Relaxed structures: Pm-3m ScAl3(110) on P63/mmc Ru(10-10)

4 cells of ScAl3(110) on 8 of Ru(10-10), with [1-1-1] along [2-42-3]; the film is strained by +2.7% and −4.7% in the plane and +0.1% along its normal. The learned potential PET-MAD placed the film on the substrate, for up to three pairs of terminations. DFT then relaxed up to 6 Å on each side of the interface, with the rest of the substrate held and the rest of the film rigid, and the same atoms of each slab alone.

The interface (48 Al, 80 Ru and 16 Sc atoms), relaxed in r2SCAN+rVV10:
144
Lattice="5.3983 4.2669 0 -10.7966 8.5338 0 0 0 35.84" pbc="T T F"
Ru -2.698 3.196 6.957
Ru 0.001 3.196 6.957
Ru 2.7 3.196 6.957
Ru -8.096 7.463 6.957
Ru -5.397 7.463 6.957
Ru -2.698 7.463 6.957
Ru 0.001 7.463 6.957
Ru -5.397 11.73 6.957
Ru -4.047 5.33 7.618
Ru -1.348 5.33 7.618
Ru 1.352 5.33 7.618
Ru 4.051 5.33 7.618
Ru -9.445 9.597 7.618
Ru -6.746 9.597 7.618
Ru -4.047 9.597 7.618
Ru -1.348 9.597 7.618
Ru -1.35 3.199 9.142
Ru 1.349 3.199 9.142
Ru 4.048 3.199 9.142
Ru -6.749 7.466 9.142
Ru -4.049 7.466 9.142
Ru -1.35 7.466 9.142
Ru 1.349 7.466 9.142
Ru -4.05 11.732 9.142
Ru 0 1.065 9.911
Ru -5.399 5.332 9.911
Ru -2.699 5.332 9.911
Ru 0 5.332 9.911
Ru 2.699 5.332 9.911
Ru -8.098 9.598 9.911
Ru -5.399 9.598 9.911
Ru -2.699 9.598 9.911
Ru -2.7 3.2 11.496
Ru -0.001 3.2 11.496
Ru 2.698 3.2 11.496
Ru -8.098 7.466 11.496
Ru -5.399 7.466 11.496
Ru -2.7 7.466 11.496
Ru -0.001 7.466 11.496
Ru -5.399 11.733 11.496
Ru -1.353 9.598 12.25
Ru -4.043 5.332 12.269
Ru -1.347 5.327 12.252
Ru 1.348 5.332 12.257
Ru 4.048 5.332 12.276
Ru -9.443 9.601 12.258
Ru -6.748 9.611 12.264
Ru -4.048 9.594 12.268
Ru -4.041 3.194 13.839
Ru -6.749 7.474 13.81
Ru -1.353 7.465 13.826
Ru -4.048 11.727 13.829
Ru -1.348 3.199 13.855
Ru 1.351 3.191 13.853
Ru 4.043 3.195 13.867
Ru -4.042 7.468 13.851
Ru 0.013 1.077 14.601
Ru -5.409 5.327 14.572
Ru -2.688 5.337 14.569
Ru -0.001 5.321 14.593
Ru 2.699 5.324 14.568
Ru -8.102 9.598 14.614
Ru -5.398 9.605 14.585
Ru -2.683 9.594 14.604
Ru -0.014 7.436 16.05
Ru -8.074 7.456 16.072
Ru -5.414 7.477 16.079
Ru -5.397 11.711 16.118
Ru -2.677 3.208 16.151
Ru 0.021 3.239 16.175
Ru 2.692 3.178 16.161
Ru -2.704 7.471 16.159
Ru -1.362 1.106 16.801
Ru -4.032 5.263 16.805
Ru 1.408 5.342 16.899
Ru -1.391 5.389 16.945
Ru -4.056 9.594 16.909
Ru -6.693 5.39 16.963
Ru -9.468 9.477 16.952
Ru -6.72 9.606 16.962
Al 0.119 7.939 18.481
Al -0.002 2.305 18.608
Sc -4.664 6.84 18.642
Sc 4.297 3.822 18.734
Sc -8.115 7.293 18.692
Al -2.659 8.639 18.684
Al -8.097 10.141 18.9
Al -2.777 4.586 19.008
Sc 0.024 5.079 19.029
Al 2.663 6.219 18.956
Al -5.228 9.815 19.103
Al -1.815 6.785 20.342
Al -6.483 5.431 20.379
Al -9.835 8.942 20.442
Al 1.773 3.509 20.47
Al -5.974 7.973 20.686
Sc -0.764 2.471 21.547
Sc 0.688 7.71 21.534
Al -4.151 6.138 21.661
Sc -3.476 8.81 21.683
Al 4.055 4.054 21.768
Al -8.238 7.213 21.765
Sc -7.525 9.947 21.793
Al -0.078 5.109 21.85
Al -2.434 4.282 23.143
Al 2.31 5.901 23.131
Al 1.6 3.247 23.208
Al -6.466 5.355 23.162
Al -1.756 6.96 23.16
Al -9.869 9.12 23.222
Al -5.131 10.718 23.178
Al -5.819 8.044 23.269
Al -0.75 2.431 24.65
Al 0.6 7.764 24.65
Al -3.449 8.831 24.65
Al -7.498 9.898 24.65
Sc 3.975 4.032 24.669
Sc -0.074 5.098 24.669
Sc -4.123 6.165 24.669
Sc -8.171 7.232 24.669
Al 1.619 3.239 26.116
Al -2.43 4.306 26.116
Al -6.479 5.372 26.116
Al 2.284 5.888 26.116
Al -1.764 6.955 26.116
Al -5.813 8.021 26.116
Al -9.862 9.088 26.116
Al -5.129 10.706 26.116
Sc -0.75 2.429 27.483
Sc 0.6 7.763 27.483
Sc -3.449 8.83 27.483
Sc -7.498 9.896 27.483
Al 3.973 4.028 27.785
Al -0.075 5.095 27.785
Al -4.124 6.162 27.785
Al -8.173 7.228 27.785
Al 2.278 5.863 28.948
Al -1.771 6.93 28.948
Al -5.82 7.997 28.948
Al -9.868 9.063 28.948
Al 1.618 3.255 28.954
Al -2.431 4.322 28.954
Al -6.479 5.388 28.954
Al -5.13 10.722 28.954

The strained slab of Pm-3m ScAl3(110) alone (48 Al and 16 Sc atoms), relaxed in r2SCAN+rVV10:
64
Lattice="5.3983 4.2669 0 -10.7966 8.5338 0 0 0 24" pbc="T T F"
Al -0.712 2.443 6.975
Sc 4.012 4.043 6.951
Sc -0.037 5.11 6.951
Sc -4.085 6.177 6.951
Sc -8.134 7.243 6.951
Al 0.637 7.777 6.975
Al -3.412 8.844 6.975
Al -7.46 9.911 6.975
Al 1.647 3.238 8.348
Al -2.401 4.305 8.348
Al -6.45 5.372 8.348
Al 2.328 5.915 8.347
Al -1.721 6.982 8.347
Al -5.769 8.049 8.347
Al -9.818 9.116 8.347
Al -5.1 10.705 8.348
Sc -0.712 2.443 9.891
Al 4.012 4.043 9.85
Al -0.037 5.11 9.85
Al -4.086 6.177 9.85
Al -8.134 7.243 9.85
Sc 0.638 7.777 9.891
Sc -3.411 8.843 9.891
Sc -7.459 9.91 9.891
Al 1.654 3.256 11.269
Al -2.394 4.322 11.269
Al -6.443 5.389 11.269
Al 2.321 5.897 11.268
Al -1.728 6.963 11.268
Al -5.776 8.03 11.268
Al -9.825 9.097 11.268
Al -5.094 10.723 11.269
Al -0.712 2.442 12.748
Al 0.638 7.776 12.748
Al -3.411 8.842 12.748
Al -7.46 9.909 12.748
Sc 4.013 4.043 12.767
Sc -0.036 5.11 12.767
Sc -4.085 6.176 12.767
Sc -8.134 7.243 12.767
Al 1.657 3.25 14.213
Al -2.392 4.317 14.213
Al -6.441 5.383 14.213
Al 2.322 5.899 14.214
Al -1.727 6.966 14.214
Al -5.775 8.033 14.214
Al -9.824 9.099 14.214
Al -5.091 10.717 14.213
Sc -0.712 2.44 15.582
Sc 0.637 7.774 15.582
Sc -3.411 8.841 15.582
Sc -7.46 9.908 15.582
Al 4.011 4.039 15.883
Al -0.038 5.106 15.883
Al -4.086 6.173 15.883
Al -8.135 7.239 15.883
Al 2.316 5.874 17.046
Al -1.733 6.941 17.046
Al -5.782 8.008 17.046
Al -9.831 9.074 17.046
Al 1.656 3.266 17.052
Al -2.393 4.333 17.052
Al -6.442 5.4 17.052
Al -5.092 10.733 17.052

The interface (48 Al, 80 Ru and 16 Sc atoms), relaxed in r2SCAN+rVV10:
144
Lattice="5.3983 4.2669 0 -10.7966 8.5338 0 0 0 35.84" pbc="T T F"
Ru -2.698 3.196 7.093
Ru 0.001 3.196 7.093
Ru 2.7 3.196 7.093
Ru -8.096 7.463 7.093
Ru -5.397 7.463 7.093
Ru -2.698 7.463 7.093
Ru 0.001 7.463 7.093
Ru -5.397 11.73 7.093
Ru -4.047 5.33 7.755
Ru -1.348 5.33 7.755
Ru 1.352 5.33 7.755
Ru 4.051 5.33 7.755
Ru -9.445 9.597 7.755
Ru -6.746 9.597 7.755
Ru -4.047 9.597 7.755
Ru -1.348 9.597 7.755
Ru -1.35 3.199 9.278
Ru 1.349 3.199 9.278
Ru 4.048 3.199 9.278
Ru -6.749 7.466 9.278
Ru -4.049 7.466 9.278
Ru -1.35 7.466 9.278
Ru 1.349 7.466 9.278
Ru -4.05 11.732 9.278
Ru 0 1.065 10.048
Ru -5.399 5.332 10.048
Ru -2.699 5.332 10.048
Ru 0 5.332 10.048
Ru 2.699 5.332 10.048
Ru -8.098 9.598 10.048
Ru -5.399 9.598 10.048
Ru -2.699 9.598 10.048
Ru -2.7 3.2 11.633
Ru -0.001 3.2 11.633
Ru 2.698 3.2 11.633
Ru -8.098 7.466 11.633
Ru -5.399 7.466 11.633
Ru -2.7 7.466 11.633
Ru -0.001 7.466 11.633
Ru -5.399 11.733 11.633
Ru -1.342 1.065 12.418
Ru 1.351 1.074 12.383
Ru -4.047 5.329 12.412
Ru -1.349 5.322 12.389
Ru 1.343 5.332 12.409
Ru -6.752 9.604 12.41
Ru -4.042 9.59 12.391
Ru -1.357 9.6 12.386
Ru -9.429 7.47 13.933
Ru -1.373 7.451 13.949
Ru -1.342 3.203 13.997
Ru 1.348 3.192 13.983
Ru -4.052 7.449 13.997
Ru -6.734 7.471 13.979
Ru 1.348 7.456 13.99
Ru -6.738 11.735 13.991
Ru 0.028 1.08 14.733
Ru -5.43 5.315 14.713
Ru -2.683 5.327 14.75
Ru -0.016 5.315 14.744
Ru 2.699 5.32 14.725
Ru -8.112 9.608 14.734
Ru -5.365 9.597 14.697
Ru -2.696 9.589 14.749
Ru -0.113 7.407 16.197
Ru -8.084 7.487 16.194
Ru -5.31 11.763 16.186
Ru -2.646 3.204 16.27
Ru 0.031 3.193 16.298
Ru 2.649 3.157 16.277
Ru -2.734 7.444 16.317
Ru -5.396 7.469 16.256
Ru -4.119 5.163 16.899
Ru -6.66 9.689 16.938
Ru 4.022 5.28 16.96
Ru 1.396 5.388 17.004
Ru -4.067 9.671 17.042
Ru -1.33 9.584 17.056
Ru -1.419 5.331 17.252
Ru -9.368 9.524 17.399
Al 0.929 7.445 18.485
Al -6.4 11.916 18.458
Al -7.883 6.907 18.587
Al -0.309 2.232 18.703
Al -2.865 8.484 18.753
Al 0.236 4.724 18.949
Al -3.547 6.075 18.916
Al -7.314 9.384 19.13
Al 2.746 5.509 19.39
Al -9.658 8.734 19.949
Al -1.292 6.655 20.028
Al -5.392 7.698 19.994
Sc -2.099 3.968 20.126
Sc -5.974 5.076 20.052
Sc -4.791 10.298 20.094
Sc 1.964 2.885 20.163
Al 4.334 3.704 21.446
Al -7.776 6.937 21.428
Al -0.403 2.075 21.525
Al 0.984 7.385 21.468
Al -3.032 8.502 21.521
Al 0.285 4.744 21.613
Al -3.712 5.816 21.599
Al -7.113 9.594 21.686
Sc 2.665 5.544 22.939
Al 1.979 2.888 22.992
Al -2.067 3.944 22.979
Al -6.094 5.02 22.959
Sc -1.376 6.623 23.008
Sc -5.416 7.686 22.989
Sc -9.497 8.753 22.965
Al -4.73 10.354 22.972
Al -0.37 2.084 24.468
Al 4.358 3.689 24.47
Al 0.309 4.756 24.47
Al -3.74 5.823 24.47
Al -7.788 6.89 24.47
Al 0.98 7.417 24.468
Al -3.069 8.484 24.468
Al -7.117 9.551 24.468
Sc 1.994 2.886 25.848
Sc -2.055 3.953 25.848
Sc -6.104 5.019 25.848
Sc -4.754 10.353 25.848
Al 2.667 5.552 25.914
Al -1.381 6.619 25.914
Al -5.43 7.686 25.914
Al -9.479 8.752 25.914
Al -0.365 2.089 27.399
Al 4.352 3.685 27.404
Al 0.304 4.752 27.404
Al -3.745 5.818 27.404
Al -7.794 6.885 27.404
Al 0.985 7.423 27.399
Al -3.064 8.489 27.399
Al -7.113 9.556 27.399
Al 1.992 2.89 28.753
Al -2.057 3.957 28.753
Al -6.105 5.023 28.753
Sc 2.668 5.556 28.815
Sc -1.381 6.622 28.815
Sc -5.43 7.689 28.815
Sc -9.479 8.756 28.815
Al -4.756 10.357 28.753

The strained slab of Pm-3m ScAl3(110) alone (48 Al and 16 Sc atoms), relaxed in r2SCAN+rVV10:
64
Lattice="5.3983 4.2669 0 -10.7966 8.5338 0 0 0 24" pbc="T T F"
Al -0.356 2.035 6.949
Al 4.37 3.679 6.948
Al 0.321 4.745 6.948
Al -3.728 5.812 6.948
Al -7.776 6.879 6.948
Al 0.994 7.368 6.949
Al -3.055 8.434 6.95
Al -7.103 9.501 6.95
Al 2.682 5.524 8.078
Al -1.367 6.591 8.079
Al -5.415 7.658 8.079
Al -9.464 8.725 8.078
Sc 2.007 2.857 8.404
Sc -2.042 3.924 8.404
Sc -6.09 4.991 8.404
Sc -4.741 10.325 8.404
Al -0.358 2.037 9.762
Al 4.374 3.678 9.762
Al 0.325 4.745 9.762
Al -3.724 5.812 9.762
Al -7.773 6.879 9.762
Al 0.991 7.371 9.762
Al -3.057 8.438 9.762
Al -7.106 9.505 9.762
Al 2.008 2.858 11.222
Al -2.04 3.925 11.222
Al -6.089 4.992 11.222
Sc 2.683 5.525 11.22
Sc -1.366 6.592 11.22
Sc -5.415 7.659 11.22
Sc -9.464 8.725 11.22
Al -4.739 10.325 11.222
Al -0.355 2.056 12.705
Al 4.372 3.662 12.706
Al 0.323 4.729 12.706
Al -3.725 5.796 12.706
Al -7.774 6.862 12.706
Al 0.994 7.39 12.705
Al -3.054 8.457 12.705
Al -7.103 9.524 12.705
Sc 2.008 2.859 14.085
Sc -2.041 3.925 14.085
Sc -6.09 4.992 14.085
Sc -4.74 10.326 14.085
Al 2.682 5.525 14.15
Al -1.367 6.592 14.15
Al -5.416 7.658 14.15
Al -9.465 8.725 14.15
Al -0.35 2.062 15.635
Al 4.367 3.658 15.64
Al 0.318 4.725 15.64
Al -3.731 5.791 15.64
Al -7.78 6.858 15.64
Al 0.999 7.395 15.635
Al -3.05 8.462 15.635
Al -7.098 9.529 15.635
Al 2.006 2.863 16.989
Al -2.042 3.929 16.989
Al -6.091 4.996 16.989
Al -4.741 10.33 16.989
Sc 2.682 5.529 17.052
Sc -1.367 6.595 17.052
Sc -5.415 7.662 17.052
Sc -9.464 8.729 17.052
